Relaxed surfaces of La2Zn2O5 (Pnma)

Miller indices refer to the conventional cell with roughly a = 5.7 Å, b = 15.9 Å, c = 5.7 Å. A slab's termination, or an adsorbate's site, needn't be the most stable one. Unless it was free, the lattice is the bulk crystal's, which may come from another functional.

A (100) slab (16 La, 40 O and 16 Zn atoms), relaxed in r2SCAN:
72
Lattice="5.6804 0 0 0 15.8702 0 0 0 26.3281" pbc="T T F"
O 3.919 0.175 7.984
O 3.919 7.76 7.984
O 3.555 3.968 8.734
Zn 5.562 0.3 8.995
Zn 5.562 7.635 8.995
La 3.093 9.631 9.067
La 3.093 14.175 9.067
La 2.821 1.882 9.212
La 2.821 6.053 9.212
O 0.473 2.224 9.326
Zn 5.399 3.968 9.313
O 0.473 5.711 9.326
Zn 0.349 11.903 9.277
O 2.275 11.903 9.33
O 5.284 10.222 9.397
O 5.284 13.583 9.397
O 1.525 8.149 10
O 1.525 15.656 10
O 4.384 0.246 10.651
O 4.384 7.689 10.651
Zn 2.537 11.903 11.435
O 5.014 3.968 11.498
La 5.597 9.653 11.721
La 5.597 14.153 11.721
Zn 2.818 0.035 11.781
O 2.452 2.225 11.791
O 2.452 5.71 11.791
Zn 2.818 7.9 11.781
O 3.201 10.136 11.783
O 3.201 13.67 11.783
La 0.093 1.821 11.902
La 0.093 6.114 11.902
O 0.636 11.903 12.109
Zn 3.166 3.968 12.18
O 1.291 8.11 12.952
O 1.291 15.695 12.952
O 4.131 0.175 13.376
O 4.131 7.76 13.376
Zn 0.325 11.903 14.148
O 3.476 3.968 14.219
La 2.934 9.756 14.426
La 2.934 14.049 14.426
O 0.36 2.201 14.545
O 0.36 5.735 14.545
Zn 5.658 7.97 14.547
O 5.292 10.16 14.537
O 5.292 13.646 14.537
Zn 5.658 15.835 14.547
La 2.757 1.717 14.607
La 2.757 6.218 14.607
O 2.174 11.903 14.83
Zn 5.377 3.968 14.893
O 1.544 8.181 15.677
O 1.544 15.624 15.677
O 4.365 0.214 16.328
O 4.365 7.721 16.328
O 2.444 2.287 16.931
O 2.444 5.648 16.931
O 5.115 3.968 16.998
O 3.313 10.16 17.002
Zn 2.558 11.903 17.015
O 3.313 13.646 17.002
Zn 3.189 3.968 17.051
La 5.661 9.817 17.116
La 5.661 13.988 17.116
La 0.252 1.696 17.261
La 0.252 6.24 17.261
Zn 2.722 8.235 17.333
Zn 2.722 15.57 17.333
O 0.715 11.903 17.594
O 1.079 8.111 18.344
O 1.079 15.695 18.344

A (100) slab with OH added as an adsorbate (1 H, 16 La, 41 O and 16 Zn atoms, net moment 0.3 μB), relaxed in r2SCAN with the first 51 atoms held:
74
Lattice="5.6804 0 0 0 15.8702 0 0 0 26.3281" pbc="T T F"
O 3.919 0.175 6.734
O 3.919 7.76 6.734
O 3.555 3.968 7.484
Zn 5.562 0.3 7.745
Zn 5.562 7.635 7.745
La 3.093 9.631 7.817
La 3.093 14.175 7.817
La 2.821 1.882 7.962
La 2.821 6.053 7.962
Zn 0.349 11.903 8.027
O 0.473 2.224 8.076
Zn 5.399 3.968 8.063
O 0.473 5.711 8.076
O 5.284 10.222 8.147
O 2.275 11.903 8.08
O 5.284 13.583 8.147
O 1.525 8.149 8.75
O 1.525 15.656 8.75
O 4.384 0.246 9.401
O 4.384 7.689 9.401
O 5.014 3.968 10.248
Zn 2.537 11.903 10.185
Zn 2.818 0.035 10.531
O 2.452 2.225 10.541
O 2.452 5.71 10.541
Zn 2.818 7.9 10.531
La 5.597 9.653 10.471
O 3.201 10.136 10.533
O 3.201 13.67 10.533
La 5.597 14.153 10.471
La 0.093 1.821 10.652
La 0.093 6.114 10.652
Zn 3.166 3.968 10.93
O 0.636 11.903 10.859
O 1.291 8.11 11.702
O 1.291 15.695 11.702
O 4.131 0.175 12.126
O 4.131 7.76 12.126
Zn 0.325 11.903 12.898
O 3.476 3.968 12.969
La 2.934 9.756 13.176
La 2.934 14.049 13.176
O 0.36 2.201 13.295
O 0.36 5.735 13.295
Zn 5.658 7.97 13.297
O 5.292 10.16 13.287
O 5.292 13.646 13.287
Zn 5.658 15.835 13.297
La 2.757 1.717 13.357
La 2.757 6.218 13.357
Zn 5.377 3.968 13.643
O 2.185 11.884 13.521
O 1.534 8.172 14.42
O 1.502 15.649 14.496
O 4.336 0.212 14.797
O 4.35 7.723 15.056
O 3.287 13.645 15.638
O 2.402 2.264 15.68
O 5.099 3.952 15.743
O 2.437 5.633 15.674
O 3.285 10.165 15.743
Zn 2.527 11.921 15.714
Zn 3.164 3.936 15.809
La 5.64 9.831 15.864
La 0.245 6.225 15.999
La 5.594 14.041 15.979
La 0.168 1.64 16.064
Zn 2.706 8.242 16.074
Zn 2.813 15.68 16.099
O 0.682 11.922 16.306
O 1.061 8.111 17.079
O 1.203 15.691 17.104
O 4.242 0.073 17.416
H 3.877 0.015 18.304

A (100) slab with OH added as an adsorbate (1 H, 16 La, 41 O and 16 Zn atoms, net moment 0.3 μB), relaxed in r2SCAN with the first 51 atoms held:
74
Lattice="5.6804 0 0 0 15.8702 0 0 0 26.3281" pbc="T T F"
O 3.919 0.175 6.734
O 3.919 7.76 6.734
O 3.555 3.968 7.484
Zn 5.562 0.3 7.745
Zn 5.562 7.635 7.745
La 3.093 9.631 7.817
La 3.093 14.175 7.817
La 2.821 1.882 7.962
La 2.821 6.053 7.962
Zn 0.349 11.903 8.027
O 0.473 2.224 8.076
Zn 5.399 3.968 8.063
O 0.473 5.711 8.076
O 5.284 10.222 8.147
O 2.275 11.903 8.08
O 5.284 13.583 8.147
O 1.525 8.149 8.75
O 1.525 15.656 8.75
O 4.384 0.246 9.401
O 4.384 7.689 9.401
O 5.014 3.968 10.248
Zn 2.537 11.903 10.185
Zn 2.818 0.035 10.531
O 2.452 2.225 10.541
O 2.452 5.71 10.541
Zn 2.818 7.9 10.531
La 5.597 9.653 10.471
O 3.201 10.136 10.533
O 3.201 13.67 10.533
La 5.597 14.153 10.471
La 0.093 1.821 10.652
La 0.093 6.114 10.652
Zn 3.166 3.968 10.93
O 0.636 11.903 10.859
O 1.291 8.11 11.702
O 1.291 15.695 11.702
O 4.131 0.175 12.126
O 4.131 7.76 12.126
Zn 0.325 11.903 12.898
O 3.476 3.968 12.969
La 2.934 9.756 13.176
La 2.934 14.049 13.176
O 0.36 2.201 13.295
O 0.36 5.735 13.295
Zn 5.658 7.97 13.297
O 5.292 10.16 13.287
O 5.292 13.646 13.287
Zn 5.658 15.835 13.297
La 2.757 1.717 13.357
La 2.757 6.218 13.357
Zn 5.377 3.968 13.643
O 2.188 11.903 13.525
O 1.542 8.234 14.386
O 1.543 15.571 14.386
O 4.375 0.254 15.057
O 4.374 7.682 15.054
O 4.889 3.968 15.548
O 2.407 2.219 15.675
O 2.409 5.718 15.676
O 3.288 10.14 15.729
Zn 2.55 11.903 15.742
O 3.289 13.666 15.729
Zn 2.983 3.968 15.853
La 5.648 9.771 15.875
La 5.649 14.034 15.875
Zn 2.707 8.14 16.032
Zn 2.708 15.663 16.033
La 0.227 1.912 16.254
La 0.227 6.023 16.253
O 0.683 11.903 16.253
O 1.097 8.08 17.068
O 1.097 15.725 17.069
O 0.738 3.97 17.695
H 1.274 3.968 18.493

A (100) slab with OH added as an adsorbate (1 H, 16 La, 41 O and 16 Zn atoms, net moment 0.3 μB), relaxed in r2SCAN with the first 51 atoms held:
74
Lattice="5.6804 0 0 0 15.8702 0 0 0 26.3281" pbc="T T F"
O 3.919 0.175 6.734
O 3.919 7.76 6.734
O 3.555 3.968 7.484
Zn 5.562 0.3 7.745
Zn 5.562 7.635 7.745
La 3.093 9.631 7.817
La 3.093 14.175 7.817
La 2.821 1.882 7.962
La 2.821 6.053 7.962
Zn 0.349 11.903 8.027
O 0.473 2.224 8.076
Zn 5.399 3.968 8.063
O 0.473 5.711 8.076
O 5.284 10.222 8.147
O 2.275 11.903 8.08
O 5.284 13.583 8.147
O 1.525 8.149 8.75
O 1.525 15.656 8.75
O 4.384 0.246 9.401
O 4.384 7.689 9.401
O 5.014 3.968 10.248
Zn 2.537 11.903 10.185
Zn 2.818 0.035 10.531
O 2.452 2.225 10.541
O 2.452 5.71 10.541
Zn 2.818 7.9 10.531
La 5.597 9.653 10.471
O 3.201 10.136 10.533
O 3.201 13.67 10.533
La 5.597 14.153 10.471
La 0.093 1.821 10.652
La 0.093 6.114 10.652
Zn 3.166 3.968 10.93
O 0.636 11.903 10.859
O 1.291 8.11 11.702
O 1.291 15.695 11.702
O 4.131 0.175 12.126
O 4.131 7.76 12.126
Zn 0.325 11.903 12.898
O 3.476 3.968 12.969
La 2.934 9.756 13.176
La 2.934 14.049 13.176
O 0.36 2.201 13.295
O 0.36 5.735 13.295
Zn 5.658 7.97 13.297
O 5.292 10.16 13.287
O 5.292 13.646 13.287
Zn 5.658 15.835 13.297
La 2.757 1.717 13.357
La 2.757 6.218 13.357
Zn 5.377 3.968 13.643
O 2.187 11.911 13.531
O 1.52 8.254 14.388
O 1.534 15.637 14.418
O 4.351 0.213 15.035
O 4.343 7.697 15.003
O 5.131 3.901 15.571
O 2.443 2.43 15.705
O 2.371 5.733 15.67
O 3.284 10.112 15.727
O 3.297 13.635 15.727
Zn 2.564 11.871 15.754
La 5.64 9.785 15.874
La 5.659 13.995 15.879
La 0.287 1.779 16.019
Zn 2.672 8.043 16.027
Zn 2.735 15.581 16.067
La 0.118 6.099 16.181
Zn 3.253 4.092 16.252
O 0.703 11.899 16.283
O 1.063 8.105 17.061
O 1.114 15.672 17.071
O 4.277 4.888 17.803
H 3.786 5.234 18.552

A (100) slab with OH added as an adsorbate (1 H, 16 La, 41 O and 16 Zn atoms, net moment 1 μB), relaxed in HSE06+D4 with the first 51 atoms held:
74
Lattice="5.6804 0 0 0 15.8702 0 0 0 26.3281" pbc="T T F"
O 3.919 0.175 6.734
O 3.919 7.76 6.734
O 3.555 3.968 7.484
Zn 5.562 0.3 7.745
Zn 5.562 7.635 7.745
La 3.093 9.631 7.817
La 3.093 14.175 7.817
La 2.821 1.882 7.962
La 2.821 6.053 7.962
Zn 0.349 11.903 8.027
O 0.473 2.224 8.076
Zn 5.399 3.968 8.063
O 0.473 5.711 8.076
O 5.284 10.222 8.147
O 2.275 11.903 8.08
O 5.284 13.583 8.147
O 1.525 8.149 8.75
O 1.525 15.656 8.75
O 4.384 0.246 9.401
O 4.384 7.689 9.401
O 5.014 3.968 10.248
Zn 2.537 11.903 10.185
Zn 2.818 0.035 10.531
O 2.452 2.225 10.541
O 2.452 5.71 10.541
Zn 2.818 7.9 10.531
La 5.597 9.653 10.471
O 3.201 10.136 10.533
O 3.201 13.67 10.533
La 5.597 14.153 10.471
La 0.093 1.821 10.652
La 0.093 6.114 10.652
Zn 3.166 3.968 10.93
O 0.636 11.903 10.859
O 1.291 8.11 11.702
O 1.291 15.695 11.702
O 4.131 0.175 12.126
O 4.131 7.76 12.126
Zn 0.325 11.903 12.898
O 3.476 3.968 12.969
La 2.934 9.756 13.176
La 2.934 14.049 13.176
O 0.36 2.201 13.295
O 0.36 5.735 13.295
Zn 5.658 7.97 13.297
O 5.292 10.16 13.287
O 5.292 13.646 13.287
Zn 5.658 15.835 13.297
La 2.757 1.717 13.357
La 2.757 6.218 13.357
Zn 5.377 3.968 13.643
O 2.199 11.897 13.502
O 1.552 8.187 14.408
O 1.499 15.61 14.591
O 4.361 0.266 14.802
O 4.366 7.711 15.074
O 2.42 5.63 15.641
O 3.32 13.63 15.612
O 2.367 2.272 15.651
O 5.082 3.948 15.738
O 3.306 10.166 15.719
Zn 2.525 11.908 15.676
Zn 3.146 3.936 15.787
La 5.636 9.801 15.823
La 5.582 13.983 15.838
La 0.134 1.675 15.969
La 0.25 6.224 15.965
Zn 2.704 8.248 16.061
Zn 2.935 15.667 16.113
O 0.676 11.911 16.236
O 1.236 15.629 16.988
O 1.042 8.103 17.053
O 4.345 0.141 17.458
H 4.069 0.057 18.369

A (100) slab (16 La, 40 O and 16 Zn atoms), relaxed in HSE06+D4 with the first 51 atoms held:
72
Lattice="5.6804 0 0 0 15.8702 0 0 0 26.3281" pbc="T T F"
O 3.919 0.175 6.734
O 3.919 7.76 6.734
O 3.555 3.968 7.484
Zn 5.562 0.3 7.745
Zn 5.562 7.635 7.745
La 3.093 9.631 7.817
La 3.093 14.175 7.817
La 2.821 1.882 7.962
La 2.821 6.053 7.962
Zn 0.349 11.903 8.027
O 0.473 2.224 8.076
Zn 5.399 3.968 8.063
O 0.473 5.711 8.076
O 5.284 10.222 8.147
O 2.275 11.903 8.08
O 5.284 13.583 8.147
O 1.525 8.149 8.75
O 1.525 15.656 8.75
O 4.384 0.246 9.401
O 4.384 7.689 9.401
O 5.014 3.968 10.248
Zn 2.537 11.903 10.185
Zn 2.818 0.035 10.531
O 2.452 2.225 10.541
O 2.452 5.71 10.541
Zn 2.818 7.9 10.531
La 5.597 9.653 10.471
O 3.201 10.136 10.533
O 3.201 13.67 10.533
La 5.597 14.153 10.471
La 0.093 1.821 10.652
La 0.093 6.114 10.652
Zn 3.166 3.968 10.93
O 0.636 11.903 10.859
O 1.291 8.11 11.702
O 1.291 15.695 11.702
O 4.131 0.175 12.126
O 4.131 7.76 12.126
Zn 0.325 11.903 12.898
O 3.476 3.968 12.969
La 2.934 9.756 13.176
La 2.934 14.049 13.176
O 0.36 2.201 13.295
O 0.36 5.735 13.295
Zn 5.658 7.97 13.297
O 5.292 10.16 13.287
O 5.292 13.646 13.287
Zn 5.658 15.835 13.297
La 2.757 1.717 13.357
La 2.757 6.218 13.357
Zn 5.377 3.968 13.643
O 2.195 11.903 13.536
O 1.562 8.19 14.405
O 1.562 15.616 14.405
O 4.377 0.225 15.061
O 4.377 7.711 15.061
O 2.433 2.296 15.642
O 2.433 5.639 15.642
O 3.323 10.16 15.723
Zn 2.547 11.903 15.712
O 3.323 13.645 15.723
Zn 3.201 3.968 15.78
O 5.122 3.968 15.754
La 5.649 9.808 15.827
La 5.649 13.998 15.827
La 0.262 1.696 15.969
La 0.262 6.239 15.969
Zn 2.72 8.246 16.061
Zn 2.72 15.56 16.061
O 0.693 11.903 16.255
O 1.06 8.111 17.055
O 1.06 15.695 17.055

A (100) slab with CO added as an adsorbate (1 C, 32 La, 81 O and 32 Zn atoms), relaxed in r2SCAN with the first 72 atoms held:
146
Lattice="11.3607 0 0 0 15.8702 0 0 0 26.3281" pbc="T T F"
O 3.919 0.175 6.734
O 9.599 0.175 6.734
O 3.919 7.76 6.734
O 9.599 7.76 6.734
O 3.555 3.968 7.484
O 9.235 3.968 7.484
Zn 5.562 0.3 7.745
Zn 11.242 0.3 7.745
Zn 5.562 7.635 7.745
Zn 11.242 7.635 7.745
La 3.093 9.631 7.817
La 8.773 9.631 7.817
La 3.093 14.175 7.817
La 8.773 14.175 7.817
La 2.821 1.882 7.962
La 8.501 1.882 7.962
La 2.821 6.053 7.962
La 8.501 6.053 7.962
Zn 0.349 11.903 8.027
Zn 6.029 11.903 8.027
O 0.473 2.224 8.076
O 6.154 2.224 8.076
Zn 5.399 3.968 8.063
Zn 11.079 3.968 8.063
O 0.473 5.711 8.076
O 6.154 5.711 8.076
O 5.284 10.222 8.147
O 10.964 10.222 8.147
O 2.275 11.903 8.08
O 7.955 11.903 8.08
O 5.284 13.583 8.147
O 10.964 13.583 8.147
O 1.525 8.149 8.75
O 7.205 8.149 8.75
O 1.525 15.656 8.75
O 7.205 15.656 8.75
O 4.384 0.246 9.401
O 10.064 0.246 9.401
O 4.384 7.689 9.401
O 10.064 7.689 9.401
O 5.014 3.968 10.248
O 10.694 3.968 10.248
Zn 2.537 11.903 10.185
Zn 8.217 11.903 10.185
Zn 2.818 0.035 10.531
Zn 8.498 0.035 10.531
O 2.452 2.225 10.541
O 8.132 2.225 10.541
O 2.452 5.71 10.541
O 8.132 5.71 10.541
Zn 2.818 7.9 10.531
Zn 8.498 7.9 10.531
La 5.597 9.653 10.471
La 11.278 9.653 10.471
O 3.201 10.136 10.533
O 8.881 10.136 10.533
O 3.201 13.67 10.533
O 8.881 13.67 10.533
La 5.597 14.153 10.471
La 11.278 14.153 10.471
La 0.093 1.821 10.652
La 5.774 1.821 10.652
La 0.093 6.114 10.652
La 5.774 6.114 10.652
Zn 3.166 3.968 10.93
Zn 8.846 3.968 10.93
O 0.636 11.903 10.859
O 6.316 11.903 10.859
O 1.291 8.11 11.702
O 6.971 8.11 11.702
O 1.291 15.695 11.702
O 6.971 15.695 11.702
O 4.139 0.161 12.096
O 4.125 7.743 12.147
O 9.822 7.771 12.106
O 9.812 0.174 12.154
Zn 0.34 11.932 12.892
Zn 5.996 11.866 12.894
O 3.482 3.988 12.954
O 9.147 3.951 12.964
La 8.556 14.034 13.114
La 8.646 9.747 13.188
La 2.905 9.764 13.156
O 5.354 13.644 13.228
La 2.995 14.08 13.23
La 2.786 1.732 13.333
La 8.396 1.714 13.35
O 0.393 2.178 13.273
O 5.988 2.211 13.262
O 0.301 5.722 13.281
O 6.104 5.735 13.3
La 8.476 6.218 13.346
Zn 5.663 7.954 13.305
Zn 11.336 7.987 13.292
O 5.26 10.143 13.315
O 11.012 10.17 13.261
O 10.928 13.65 13.306
Zn 0.002 15.859 13.333
Zn 5.663 15.859 13.292
La 2.714 6.216 13.354
O 2.197 11.937 13.542
Zn 11.05 3.932 13.606
Zn 5.379 3.994 13.64
O 7.845 11.87 13.58
O 1.552 8.176 14.402
O 7.228 8.182 14.441
O 7.263 15.631 14.385
O 1.481 15.592 14.654
O 4.39 0.158 14.962
O 10.046 7.782 15.026
O 4.381 7.644 15.14
O 10.063 0.32 15.155
O 2.491 2.373 15.551
O 7.971 2.285 15.675
O 10.763 3.878 15.703
O 5.113 4.034 15.743
O 2.315 5.67 15.674
O 8.275 5.659 15.698
O 3.216 10.105 15.739
Zn 2.567 11.903 15.724
Zn 8.243 11.872 15.744
O 3.494 13.551 15.677
O 8.852 13.684 15.703
Zn 8.826 3.901 15.791
Zn 3.196 4.061 15.803
O 9.094 10.193 15.757
La 5.838 13.964 15.82
La 11.164 13.953 15.822
La 0.071 9.811 15.859
La 5.572 9.8 15.888
La 5.777 1.708 16.041
La 0.341 1.773 16.031
La 0.115 6.215 16.005
La 6.056 6.252 16.025
Zn 2.696 8.092 16.075
Zn 8.42 8.337 16.085
Zn 8.391 15.761 16.074
Zn 2.934 15.385 16.169
O 6.41 11.84 16.348
O 0.722 11.956 16.281
O 1.03 8.045 17.074
O 6.793 8.154 17.102
O 6.732 15.753 17.061
O 0.577 15.501 17.561
C 1.794 0.144 17.681
O 1.91 1.237 18.264

A (100) slab with CO added as an adsorbate (1 C, 32 La, 81 O and 32 Zn atoms), relaxed in r2SCAN with the first 72 atoms held:
146
Lattice="11.3607 0 0 0 15.8702 0 0 0 26.3281" pbc="T T F"
O 3.919 0.175 6.734
O 9.599 0.175 6.734
O 3.919 7.76 6.734
O 9.599 7.76 6.734
O 3.555 3.968 7.484
O 9.235 3.968 7.484
Zn 5.562 0.3 7.745
Zn 11.242 0.3 7.745
Zn 5.562 7.635 7.745
Zn 11.242 7.635 7.745
La 3.093 9.631 7.817
La 8.773 9.631 7.817
La 3.093 14.175 7.817
La 8.773 14.175 7.817
La 2.821 1.882 7.962
La 8.501 1.882 7.962
La 2.821 6.053 7.962
La 8.501 6.053 7.962
Zn 0.349 11.903 8.027
Zn 6.029 11.903 8.027
O 0.473 2.224 8.076
O 6.154 2.224 8.076
Zn 5.399 3.968 8.063
Zn 11.079 3.968 8.063
O 0.473 5.711 8.076
O 6.154 5.711 8.076
O 5.284 10.222 8.147
O 10.964 10.222 8.147
O 2.275 11.903 8.08
O 7.955 11.903 8.08
O 5.284 13.583 8.147
O 10.964 13.583 8.147
O 1.525 8.149 8.75
O 7.205 8.149 8.75
O 1.525 15.656 8.75
O 7.205 15.656 8.75
O 4.384 0.246 9.401
O 10.064 0.246 9.401
O 4.384 7.689 9.401
O 10.064 7.689 9.401
O 5.014 3.968 10.248
O 10.694 3.968 10.248
Zn 2.537 11.903 10.185
Zn 8.217 11.903 10.185
Zn 2.818 0.035 10.531
Zn 8.498 0.035 10.531
O 2.452 2.225 10.541
O 8.132 2.225 10.541
O 2.452 5.71 10.541
O 8.132 5.71 10.541
Zn 2.818 7.9 10.531
Zn 8.498 7.9 10.531
La 5.597 9.653 10.471
La 11.278 9.653 10.471
O 3.201 10.136 10.533
O 8.881 10.136 10.533
O 3.201 13.67 10.533
O 8.881 13.67 10.533
La 5.597 14.153 10.471
La 11.278 14.153 10.471
La 0.093 1.821 10.652
La 5.774 1.821 10.652
La 0.093 6.114 10.652
La 5.774 6.114 10.652
Zn 3.166 3.968 10.93
Zn 8.846 3.968 10.93
O 0.636 11.903 10.859
O 6.316 11.903 10.859
O 1.291 8.11 11.702
O 6.971 8.11 11.702
O 1.291 15.695 11.702
O 6.971 15.695 11.702
O 4.101 0.209 12.116
O 9.85 0.186 12.07
O 9.812 7.75 12.141
O 4.111 7.769 12.139
Zn 0.338 11.883 12.885
Zn 5.981 11.916 12.91
O 3.463 3.908 12.979
O 9.188 3.976 12.966
O 6.172 2.266 13.178
La 2.923 9.76 13.184
La 8.611 9.753 13.168
O 10.988 13.636 13.222
La 2.894 14.086 13.199
La 8.607 14.067 13.155
Zn 5.657 0.063 13.302
La 8.474 1.703 13.302
O 0.41 5.733 13.298
O 6.003 5.754 13.255
La 8.415 6.208 13.343
Zn 11.353 7.937 13.303
Zn 5.653 7.975 13.287
O 5.283 10.157 13.283
O 10.98 10.151 13.304
O 5.214 13.633 13.33
Zn 0.004 15.79 13.293
La 2.765 1.673 13.425
O 0.351 2.184 13.399
La 2.796 6.184 13.382
O 7.845 11.901 13.539
Zn 5.383 3.958 13.597
O 2.168 11.935 13.638
Zn 11.082 3.983 13.663
O 1.558 8.158 14.44
O 7.218 8.163 14.422
O 7.24 15.631 14.408
O 1.548 15.669 14.529
O 9.953 0.041 14.869
O 4.483 0.427 14.915
O 4.356 7.744 15.09
O 10.051 7.677 15.116
O 5.198 3.943 15.649
O 2.505 5.581 15.715
O 8.075 5.613 15.654
O 8.947 10.146 15.73
Zn 8.137 11.867 15.706
O 8.956 13.564 15.722
O 8.443 2.192 15.755
Zn 8.886 3.987 15.801
O 10.827 3.999 15.755
O 3.324 10.196 15.755
Zn 2.535 11.925 15.813
La 11.255 13.863 15.807
La 5.659 9.819 15.858
La 11.311 9.784 15.884
O 3.161 13.753 15.903
La 5.529 14.057 15.862
La 11.194 1.596 15.974
La 0.314 6.224 16.033
La 5.917 6.253 16.009
La 6.088 1.692 16.059
O 2.338 2.312 16.088
Zn 3.355 3.99 16.062
Zn 8.398 8.214 16.078
Zn 2.73 8.286 16.099
Zn 8.374 15.428 16.054
O 6.294 11.956 16.254
O 0.707 11.827 16.414
Zn 2.421 15.488 16.453
C 3.045 1.469 16.891
O 1.105 8.114 17.112
O 6.759 8.102 17.092
O 0.51 15.614 17.113
O 6.77 15.624 17.088
O 3.948 2.013 17.553

A (100) slab with CO added as an adsorbate (1 C, 32 La, 81 O and 32 Zn atoms), relaxed in r2SCAN with the first 72 atoms held:
146
Lattice="11.3607 0 0 0 15.8702 0 0 0 26.3281" pbc="T T F"
O 3.919 0.175 6.734
O 9.599 0.175 6.734
O 3.919 7.76 6.734
O 9.599 7.76 6.734
O 3.555 3.968 7.484
O 9.235 3.968 7.484
Zn 5.562 0.3 7.745
Zn 11.242 0.3 7.745
Zn 5.562 7.635 7.745
Zn 11.242 7.635 7.745
La 3.093 9.631 7.817
La 8.773 9.631 7.817
La 3.093 14.175 7.817
La 8.773 14.175 7.817
La 2.821 1.882 7.962
La 8.501 1.882 7.962
La 2.821 6.053 7.962
La 8.501 6.053 7.962
Zn 0.349 11.903 8.027
Zn 6.029 11.903 8.027
O 0.473 2.224 8.076
O 6.154 2.224 8.076
Zn 5.399 3.968 8.063
Zn 11.079 3.968 8.063
O 0.473 5.711 8.076
O 6.154 5.711 8.076
O 5.284 10.222 8.147
O 10.964 10.222 8.147
O 2.275 11.903 8.08
O 7.955 11.903 8.08
O 5.284 13.583 8.147
O 10.964 13.583 8.147
O 1.525 8.149 8.75
O 7.205 8.149 8.75
O 1.525 15.656 8.75
O 7.205 15.656 8.75
O 4.384 0.246 9.401
O 10.064 0.246 9.401
O 4.384 7.689 9.401
O 10.064 7.689 9.401
O 5.014 3.968 10.248
O 10.694 3.968 10.248
Zn 2.537 11.903 10.185
Zn 8.217 11.903 10.185
Zn 2.818 0.035 10.531
Zn 8.498 0.035 10.531
O 2.452 2.225 10.541
O 8.132 2.225 10.541
O 2.452 5.71 10.541
O 8.132 5.71 10.541
Zn 2.818 7.9 10.531
Zn 8.498 7.9 10.531
La 5.597 9.653 10.471
La 11.278 9.653 10.471
O 3.201 10.136 10.533
O 8.881 10.136 10.533
O 3.201 13.67 10.533
O 8.881 13.67 10.533
La 5.597 14.153 10.471
La 11.278 14.153 10.471
La 0.093 1.821 10.652
La 5.774 1.821 10.652
La 0.093 6.114 10.652
La 5.774 6.114 10.652
Zn 3.166 3.968 10.93
Zn 8.846 3.968 10.93
O 0.636 11.903 10.859
O 6.316 11.903 10.859
O 1.291 8.11 11.702
O 6.971 8.11 11.702
O 1.291 15.695 11.702
O 6.971 15.695 11.702
O 4.131 0.167 12.126
O 9.808 0.182 12.134
O 4.129 7.756 12.131
O 9.813 7.763 12.121
Zn 0.324 11.906 12.898
Zn 6.005 11.897 12.898
O 3.474 3.976 12.967
O 9.156 3.957 12.97
La 2.931 9.757 13.173
La 8.615 9.753 13.179
La 2.934 14.048 13.173
La 8.613 14.045 13.169
O 0.382 2.201 13.295
O 6.022 2.2 13.271
O 0.341 5.733 13.297
O 6.06 5.734 13.287
Zn 5.659 7.96 13.298
Zn 11.336 7.976 13.296
O 5.29 10.155 13.293
O 10.974 10.161 13.28
O 5.294 13.642 13.28
O 10.973 13.65 13.289
Zn 5.658 15.844 13.301
Zn 11.341 15.847 13.299
La 2.771 1.72 13.354
La 8.417 1.716 13.36
La 2.743 6.219 13.358
La 8.45 6.214 13.354
Zn 5.378 3.974 13.633
Zn 11.056 3.957 13.644
O 2.172 11.903 13.581
O 7.854 11.9 13.579
O 1.546 8.185 14.421
O 7.224 8.175 14.432
O 1.548 15.627 14.43
O 7.226 15.611 14.426
O 4.373 0.203 15.081
O 10.052 0.236 15.094
O 4.368 7.701 15.093
O 10.043 7.737 15.065
O 2.484 2.287 15.684
O 8.076 2.286 15.684
O 10.792 3.944 15.749
O 5.113 3.989 15.725
O 2.407 5.647 15.677
O 8.16 5.644 15.683
O 3.332 13.634 15.748
O 8.987 13.653 15.748
Zn 8.867 3.945 15.803
Zn 3.188 3.987 15.796
O 3.3 10.147 15.753
O 9.008 10.169 15.752
Zn 2.56 11.899 15.762
Zn 8.24 11.904 15.762
La 5.677 13.981 15.847
La 5.647 9.811 15.869
La 11.356 9.818 15.864
La 11.334 13.99 15.866
La 0.291 1.692 16.015
La 5.889 1.716 16.044
La 0.218 6.233 16.009
La 5.966 6.241 16.012
Zn 2.715 8.209 16.082
Zn 8.408 8.258 16.084
Zn 2.732 15.546 16.084
Zn 8.405 15.591 16.076
O 0.716 11.91 16.342
O 6.394 11.894 16.336
O 1.067 8.098 17.089
O 6.771 8.119 17.099
O 1.095 15.681 17.099
O 6.774 15.678 17.113
C 6.151 1.447 18.956
O 6.47 1.022 19.951
